Relaxed crystal structures

HfV26C27 (Fm-3m), relaxed in r2SCAN:
{"group": "Fm-3m", "cell": {"a": 12.497}, "sites": [["Hf", "4a", 0, 0, 0], ["V", "48h", 0, 0.1688, 0.1688], ["V", "24e", 0.3349, 0, 0], ["V", "32f", 0.3329, 0.3329, 0.3329], ["C", "4b", 0.5, 0.5, 0.5], ["C", "24e", 0.1735, 0, 0], ["C", "32f", 0.167, 0.167, 0.167], ["C", "48i", 0.5, 0.1663, 0.1663]]}

HfV26C27 (Fm-3m), relaxed in PBEsol:
{"group": "Fm-3m", "cell": {"a": 12.413}, "sites": [["Hf", "4a", 0, 0, 0], ["V", "48h", 0, 0.1685, 0.1685], ["V", "24e", 0.3352, 0, 0], ["V", "32f", 0.3331, 0.3331, 0.3331], ["C", "4b", 0.5, 0.5, 0.5], ["C", "24e", 0.1736, 0, 0], ["C", "32f", 0.1669, 0.1669, 0.1669], ["C", "48i", 0.5, 0.1663, 0.1663]]}

YV31C32 (Pm-3m), relaxed in r2SCAN:
{"group": "Pm-3m", "cell": {"a": 8.351}, "sites": [["Y", "1a", 0, 0, 0], ["V", "3d", 0.5, 0, 0], ["V", "3c", 0, 0.5, 0.5], ["V", "1b", 0.5, 0.5, 0.5], ["V", "12i", 0, 0.2561, 0.2561], ["V", "12j", 0.5, 0.2505, 0.2505], ["C", "6e", 0.2659, 0, 0], ["C", "6f", 0.2509, 0.5, 0.5], ["C", "12h", 0.2506, 0.5, 0], ["C", "8g", 0.251, 0.251, 0.251]]}

LuV31C31H (I4mm), relaxed in r2SCAN:
{"group": "I4mm", "cell": {"a": 11.796, "c": 8.309}, "sites": [["Lu", "2a", 0, 0, 0.0044], ["H", "2a", 0, 0, 0.2642], ["V", "2a", 0, 0, 0.5103], ["C", "2a", 0, 0, 0.7401], ["C", "8c", 0.1322, 0.1322, 0.0005], ["V", "8c", 0.1351, 0.1351, 0.2508], ["C", "8c", 0.1235, 0.1235, 0.4974], ["V", "8c", 0.1281, 0.1281, 0.7474], ["V", "8c", 0.252, 0.252, 0.0006], ["C", "8c", 0.2509, 0.2509, 0.2497], ["V", "8d", 0.2515, 0, 0.0056], ["C", "8d", 0.2494, 0, 0.2495], ["V", "8d", 0.2474, 0, 0.494], ["C", "8d", 0.2514, 0, 0.7496], ["C", "16e", 0.3763, 0.125, 0], ["V", "16e", 0.3758, 0.1247, 0.25], ["V", "4b", 0, 0.5, 0.0002], ["C", "4b", 0, 0.5, 0.2501]]}

LuV30C30H (R-3), relaxed in r2SCAN:
{"group": "R-3", "cell": {"a": 16.413, "c": 7.216}, "sites": [["Lu", "3a", 0, 0, 0], ["H", "3b", 0, 0, 0.5], ["V", "18f", 0.033, 0.8367, -0.0001], ["V", "18f", 0.0637, 0.6744, 0.002], ["V", "18f", 0.1492, 0.9145, 0.3421], ["V", "18f", 0.1279, 0.3525, 0.0005], ["V", "18f", 0.9198, 0.0473, 0.3265], ["C", "18f", 0.0785, 0.9554, 0.1787], ["C", "18f", 0.0325, 0.8387, 0.5005], ["C", "18f", 0.0642, 0.6779, 0.4997], ["C", "18f", 0.0962, 0.5159, 0.5008], ["C", "18f", 0.1294, 0.3556, 0.5002]]}

UV30C30H (R-3), relaxed in r2SCAN:
{"group": "R-3", "cell": {"a": 16.467, "c": 7.233}, "sites": [["U", "3a", 0, 0, 0], ["H", "3b", 0, 0, 0.5], ["V", "18f", 0.033, 0.8322, -0.0011], ["V", "18f", 0.0627, 0.6736, 0.0043], ["V", "18f", 0.1502, 0.9139, 0.3407], ["V", "18f", 0.1283, 0.3538, 0.0017], ["V", "18f", 0.9177, 0.0472, 0.3331], ["C", "18f", 0.0781, 0.9554, 0.1787], ["C", "18f", 0.0326, 0.8386, 0.5004], ["C", "18f", 0.0643, 0.6778, 0.5], ["C", "18f", 0.0954, 0.5153, 0.4992], ["C", "18f", 0.1293, 0.3558, 0.5003]]}

LuV31C31H (C2/m), relaxed in r2SCAN:
{"group": "C2/m", "cell": {"a": 14.43, "b": 11.778, "c": 7.221, "beta": 109.39}, "sites": [["Lu", "2a", 0, 0, 0], ["H", "2d", 0, 0.5, 0.5], ["V", "2b", 0, 0.5, 0], ["V", "4i", 0.2545, 0, 0.5], ["V", "4i", 0.1298, 0, 0.7514], ["V", "4i", 0.3673, 0, 0.2326], ["V", "8j", 0.0632, 0.1258, 0.383], ["V", "8j", 0.1894, 0.1314, 0.1273], ["V", "8j", 0.3127, 0.1236, 0.8731], ["V", "8j", 0.4336, 0.1311, 0.6324], ["V", "4g", 0, 0.2552, 0], ["V", "4f", 0.25, 0.25, 0.5], ["V", "8j", 0.1212, 0.2551, 0.7406], ["C", "2c", 0, 0, 0.5], ["C", "4i", 0.2501, 0, -0.0004], ["C", "4i", 0.1314, 0, 0.2665], ["C", "4i", 0.3771, 0, 0.7504], ["C", "8j", 0.0665, 0.1329, 0.8695], ["C", "8j", 0.1882, 0.1254, 0.6264], ["C", "8j", 0.3132, 0.1234, 0.3773], ["C", "8j", 0.4379, 0.1231, 0.128], ["C", "4h", 0, 0.2528, 0.5], ["C", "4e", 0.25, 0.25, 0], ["C", "8j", 0.1254, 0.2511, 0.2501]]}

TmV31C31H (C2/m), relaxed in r2SCAN:
{"group": "C2/m", "cell": {"a": 14.44, "b": 11.788, "c": 7.228, "beta": 109.39}, "sites": [["Tm", "2a", 0, 0, 0], ["H", "2d", 0, 0.5, 0.5], ["V", "2b", 0, 0.5, 0], ["V", "4i", 0.2548, 0, 0.5009], ["V", "4i", 0.1301, 0, 0.7511], ["V", "4i", 0.3672, 0, 0.2325], ["V", "8j", 0.0634, 0.1259, 0.3837], ["V", "8j", 0.1898, 0.1317, 0.1275], ["V", "8j", 0.3127, 0.1235, 0.8732], ["V", "8j", 0.4336, 0.1311, 0.6326], ["V", "4g", 0, 0.2557, 0], ["V", "4f", 0.25, 0.25, 0.5], ["V", "8j", 0.1211, 0.2555, 0.7399], ["C", "2c", 0, 0, 0.5], ["C", "4i", 0.25, 0, -0.0003], ["C", "4i", 0.1325, 0, 0.2692], ["C", "4i", 0.3773, 0, 0.7509], ["C", "8j", 0.0671, 0.1341, 0.8684], ["C", "8j", 0.1883, 0.1255, 0.6266], ["C", "8j", 0.3132, 0.1233, 0.3777], ["C", "8j", 0.4378, 0.123, 0.1281], ["C", "4h", 0, 0.2531, 0.5], ["C", "4e", 0.25, 0.25, 0], ["C", "8j", 0.1254, 0.2511, 0.2501]]}

YV31C31H (C2/m), relaxed in r2SCAN:
{"group": "C2/m", "cell": {"a": 14.451, "b": 11.803, "c": 7.236, "beta": 109.36}, "sites": [["Y", "2a", 0, 0, 0], ["H", "2d", 0, 0.5, 0.5], ["V", "2b", 0, 0.5, 0], ["V", "4i", 0.2552, 0, 0.5015], ["V", "4i", 0.1306, 0, 0.7506], ["V", "4i", 0.3671, 0, 0.2319], ["V", "8j", 0.0638, 0.1262, 0.3852], ["V", "8j", 0.1904, 0.1324, 0.128], ["V", "8j", 0.3126, 0.1235, 0.8728], ["V", "8j", 0.4334, 0.1311, 0.6327], ["V", "4g", 0, 0.2565, 0], ["V", "4f", 0.25, 0.25, 0.5], ["V", "8j", 0.121, 0.2559, 0.7394], ["C", "2c", 0, 0, 0.5], ["C", "4i", 0.25, 0, -0.0003], ["C", "4i", 0.1335, 0, 0.2716], ["C", "4i", 0.3774, 0, 0.7512], ["C", "8j", 0.0677, 0.1354, 0.8674], ["C", "8j", 0.1884, 0.1256, 0.6267], ["C", "8j", 0.3133, 0.1231, 0.3781], ["C", "8j", 0.4378, 0.1228, 0.1282], ["C", "4h", 0, 0.2534, 0.5], ["C", "4e", 0.25, 0.25, 0], ["C", "8j", 0.1253, 0.2511, 0.25]]}

Tm2V61C60H3 (C2/m), relaxed in r2SCAN:
{"group": "C2/m", "cell": {"a": 9.782, "b": 26.547, "c": 8.849, "beta": 95.84}, "sites": [["Tm", "4g", 0, 0.3338, 0], ["H", "2d", 0, 0.5, 0.5], ["H", "4h", 0, 0.1663, 0.5], ["V", "2a", 0, 0, 0], ["V", "4g", 0, 0.1109, 0], ["V", "4g", 0, 0.2204, 0], ["V", "4g", 0, 0.4462, 0], ["C", "4h", 0, 0.0559, 0.5], ["C", "4h", 0, 0.2774, 0.5], ["C", "4h", 0, 0.3898, 0.5], ["C", "4i", 0.9342, 0, 0.2163], ["C", "8j", 0.9304, 0.1108, 0.2164], ["C", "8j", 0.9297, 0.2218, 0.2171], ["C", "8j", 0.9275, 0.3343, 0.2303], ["C", "8j", 0.9291, 0.4452, 0.217], ["V", "4i", 0.8559, 0, 0.4309], ["V", "8j", 0.8487, 0.1074, 0.4223], ["V", "8j", 0.848, 0.2255, 0.4233], ["V", "8j", 0.854, 0.3335, 0.4328], ["V", "8j", 0.8475, 0.4414, 0.4227], ["C", "4i", 0.7835, 0, 0.6432], ["C", "8j", 0.7877, 0.1113, 0.6399], ["C", "8j", 0.7871, 0.2214, 0.6397], ["C", "8j", 0.782, 0.3336, 0.6451], ["C", "8j", 0.7858, 0.4453, 0.6408], ["V", "4i", 0.7107, 0, 0.8531], ["V", "8j", 0.7181, 0.1095, 0.8559], ["V", "8j", 0.715, 0.2225, 0.8529], ["V", "8j", 0.7064, 0.3339, 0.851], ["V", "8j", 0.7107, 0.4454, 0.8565], ["C", "4i", 0.6457, 0, 0.0724], ["C", "8j", 0.6532, 0.1071, 0.0737], ["C", "8j", 0.6525, 0.2256, 0.074], ["C", "8j", 0.6435, 0.3339, 0.0733], ["C", "8j", 0.6422, 0.4449, 0.0707], ["V", "4i", 0.5789, 0, 0.2744], ["V", "8j", 0.5691, 0.1094, 0.2946], ["V", "8j", 0.5694, 0.2236, 0.2941], ["V", "8j", 0.5775, 0.3337, 0.2752], ["V", "8j", 0.5689, 0.4439, 0.2885]]}

V21C20H (C2/m), relaxed in r2SCAN:
{"group": "C2/m", "cell": {"a": 9.719, "b": 8.789, "c": 8.792, "beta": 95.77}, "sites": [["H", "2d", 0, 0.5, 0.5], ["V", "2a", 0, 0, 0], ["V", "4g", 0, 0.3322, 0], ["C", "4h", 0, 0.168, 0.5], ["C", "4i", 0.93, 0, 0.2142], ["C", "8j", 0.9294, 0.3341, 0.2159], ["V", "4i", 0.8563, 0, 0.4305], ["V", "8j", 0.849, 0.3237, 0.4228], ["C", "4i", 0.784, 0, 0.6434], ["C", "8j", 0.7867, 0.3346, 0.6415], ["V", "4i", 0.711, 0, 0.8541], ["V", "8j", 0.7138, 0.3318, 0.8577], ["C", "4i", 0.6439, 0, 0.072], ["C", "8j", 0.6429, 0.3338, 0.0706], ["V", "4i", 0.5775, 0, 0.2746], ["V", "8j", 0.5694, 0.3316, 0.2886]]}

TmV31C31H (Cm), relaxed in r2SCAN:
{"group": "Cm", "cell": {"a": 14.438, "b": 11.807, "c": 7.221, "beta": 109.7}, "sites": [["Tm", "2a", 0.005, 0, 0.0093], ["H", "2a", 0.1362, 0, 0.2727], ["V", "2a", 0.2578, 0, 0.518], ["V", "2a", 0.75, 0, 0.4964], ["V", "2a", 0.4973, 0, -0.0041], ["V", "2a", 0.1271, 0, 0.7429], ["V", "2a", 0.8754, 0, 0.2538], ["V", "2a", 0.3714, 0, 0.2503], ["V", "2a", 0.6244, 0, 0.7545], ["V", "4b", 0.0574, 0.1363, 0.3872], ["V", "4b", 0.9356, 0.126, 0.622], ["V", "4b", 0.1932, 0.1358, 0.1144], ["V", "4b", 0.8105, 0.1286, 0.8754], ["V", "4b", 0.3123, 0.1247, 0.8736], ["V", "4b", 0.6884, 0.1235, 0.1297], ["V", "4b", 0.4376, 0.127, 0.6218], ["V", "4b", 0.5639, 0.1229, 0.375], ["V", "4b", 0.0035, 0.2536, 0.0055], ["V", "4b", 0.2469, 0.2461, 0.494], ["V", "4b", 0.1263, 0.2524, 0.7481], ["V", "4b", 0.8742, 0.2515, 0.2546], ["C", "2a", 0.8707, 0, 0.7403], ["C", "2a", 0.3755, 0, 0.7508], ["C", "2a", 0.6239, 0, 0.2479], ["C", "2a", 0.0005, 0, 0.4984], ["C", "2a", 0.5, 0, 0.4986], ["C", "2a", 0.2487, 0, 0.0002], ["C", "2a", 0.7496, 0, 0.0013], ["C", "4b", 0.0669, 0.134, 0.8685], ["C", "4b", 0.934, 0.1336, 0.1343], ["C", "4b", 0.1868, 0.1252, 0.6214], ["C", "4b", 0.8117, 0.1255, 0.3759], ["C", "4b", 0.3104, 0.1227, 0.3751], ["C", "4b", 0.6883, 0.123, 0.6236], ["C", "4b", 0.4369, 0.1235, 0.1246], ["C", "4b", 0.5624, 0.1239, 0.8736], ["C", "4b", -0.0009, 0.2527, 0.5007], ["C", "4b", 0.2506, 0.2509, -0.0014], ["C", "4b", 0.1247, 0.2496, 0.2496], ["C", "4b", 0.8748, 0.2505, 0.75]]}

YbV31C31H (C2/m), relaxed in r2SCAN:
{"group": "C2/m", "cell": {"a": 14.427, "b": 11.782, "c": 7.218, "beta": 109.37}, "sites": [["Yb", "2a", 0, 0, 0], ["H", "2d", 0, 0.5, 0.5], ["V", "2b", 0, 0.5, 0], ["V", "4i", 0.2543, 0, 0.4997], ["V", "4i", 0.1301, 0, 0.7529], ["V", "4i", 0.3667, 0, 0.2317], ["V", "8j", 0.0633, 0.1256, 0.3826], ["V", "8j", 0.1888, 0.1312, 0.1273], ["V", "8j", 0.3127, 0.1239, 0.8732], ["V", "8j", 0.4336, 0.1313, 0.633], ["V", "4g", 0, 0.2548, 0], ["V", "4f", 0.25, 0.25, 0.5], ["V", "8j", 0.1213, 0.2552, 0.7412], ["C", "2c", 0, 0, 0.5], ["C", "4i", 0.25, 0, -0.0005], ["C", "4i", 0.1312, 0, 0.2661], ["C", "4i", 0.3771, 0, 0.7499], ["C", "8j", 0.0663, 0.1326, 0.8696], ["C", "8j", 0.1881, 0.1253, 0.6265], ["C", "8j", 0.3133, 0.1234, 0.3773], ["C", "8j", 0.4379, 0.1231, 0.1282], ["C", "4h", 0, 0.2527, 0.5], ["C", "4e", 0.25, 0.25, 0], ["C", "8j", 0.1254, 0.2509, 0.2501]]}

PaV31C31H (C2/m), relaxed in r2SCAN:
{"group": "C2/m", "cell": {"a": 14.487, "b": 11.846, "c": 7.257, "beta": 109.4}, "sites": [["Pa", "2a", 0, 0, 0], ["H", "2d", 0, 0.5, 0.5], ["V", "2b", 0, 0.5, 0], ["V", "4i", 0.2548, 0, 0.503], ["V", "4i", 0.1328, 0, 0.7475], ["V", "4i", 0.3683, 0, 0.2313], ["V", "8j", 0.0656, 0.1273, 0.3929], ["V", "8j", 0.1941, 0.1352, 0.1315], ["V", "8j", 0.3122, 0.123, 0.8711], ["V", "8j", 0.4328, 0.1308, 0.631], ["V", "4g", 0, 0.2611, 0], ["V", "4f", 0.25, 0.25, 0.5], ["V", "8j", 0.1213, 0.2552, 0.7414], ["C", "2c", 0, 0, 0.5], ["C", "4i", 0.251, 0, 0.0006], ["C", "4i", 0.1341, 0, 0.2709], ["C", "4i", 0.3774, 0, 0.7516], ["C", "8j", 0.0674, 0.1363, 0.8679], ["C", "8j", 0.1889, 0.1258, 0.6271], ["C", "8j", 0.3135, 0.1229, 0.3782], ["C", "8j", 0.4379, 0.1225, 0.1282], ["C", "4h", 0, 0.2539, 0.5], ["C", "4e", 0.25, 0.25, 0], ["C", "8j", 0.1255, 0.2522, 0.2515]]}

LuV31C31H (Cm), relaxed in r2SCAN:
{"group": "Cm", "cell": {"a": 14.43, "b": 11.792, "c": 7.218, "beta": 109.66}, "sites": [["Lu", "2a", 0.0035, 0, 0.0063], ["H", "2a", 0.1332, 0, 0.2679], ["V", "2a", 0.2578, 0, 0.5177], ["V", "2a", 0.75, 0, 0.497], ["V", "2a", 0.4973, 0, 0.9965], ["V", "2a", 0.127, 0, 0.7442], ["V", "2a", 0.8756, 0, 0.2531], ["V", "2a", 0.3715, 0, 0.2504], ["V", "2a", 0.6245, 0, 0.754], ["V", "4b", 0.0578, 0.1355, 0.3867], ["V", "4b", 0.9357, 0.1259, 0.6218], ["V", "4b", 0.193, 0.1352, 0.115], ["V", "4b", 0.8103, 0.1284, 0.8749], ["V", "4b", 0.312, 0.1248, 0.8736], ["V", "4b", 0.6881, 0.1235, 0.1292], ["V", "4b", 0.4377, 0.1271, 0.6218], ["V", "4b", 0.5639, 0.1231, 0.3751], ["V", "4b", 0.0034, 0.2528, 0.0055], ["V", "4b", 0.247, 0.2461, 0.4941], ["V", "4b", 0.126, 0.2517, 0.7482], ["V", "4b", 0.8744, 0.2514, 0.2536], ["C", "2a", 0.8709, 0, 0.7409], ["C", "2a", 0.3753, 0, 0.7504], ["C", "2a", 0.6238, 0, 0.248], ["C", "2a", 0.0005, 0, 0.4984], ["C", "2a", 0.5, 0, 0.4986], ["C", "2a", 0.2489, 0, 0.0004], ["C", "2a", 0.7495, 0, 0.0011], ["C", "4b", 0.0664, 0.1327, 0.8698], ["C", "4b", 0.9346, 0.1324, 0.1331], ["C", "4b", 0.1868, 0.1251, 0.6215], ["C", "4b", 0.8117, 0.1254, 0.3756], ["C", "4b", 0.3106, 0.1229, 0.375], ["C", "4b", 0.6881, 0.1233, 0.6237], ["C", "4b", 0.4369, 0.1237, 0.1246], ["C", "4b", 0.5623, 0.124, 0.8736], ["C", "4b", 0.9992, 0.2523, 0.5004], ["C", "4b", 0.2504, 0.2507, 0.9987], ["C", "4b", 0.1248, 0.2496, 0.2497], ["C", "4b", 0.8747, 0.2505, 0.7497]]}
